Relaxed structures from a DFT study of the reaction 2 Bi (top layer) → Bi2(g) + a dimer vacancy (desorption of a group V dimer) at the two atoms of one dimer (bare Bi and bare Bi) on clean Si(001)-2×1

They can include metastable forms and reference structures, such as a clean host or a free molecule. Learned potentials proposed many of the starting structures, and made any amorphous part.

A molecule (Bi2), relaxed in r2SCAN+rVV10:
2
Bi2
Bi -1.328 -0.1 0.031
Bi 1.328 0.1 -0.031
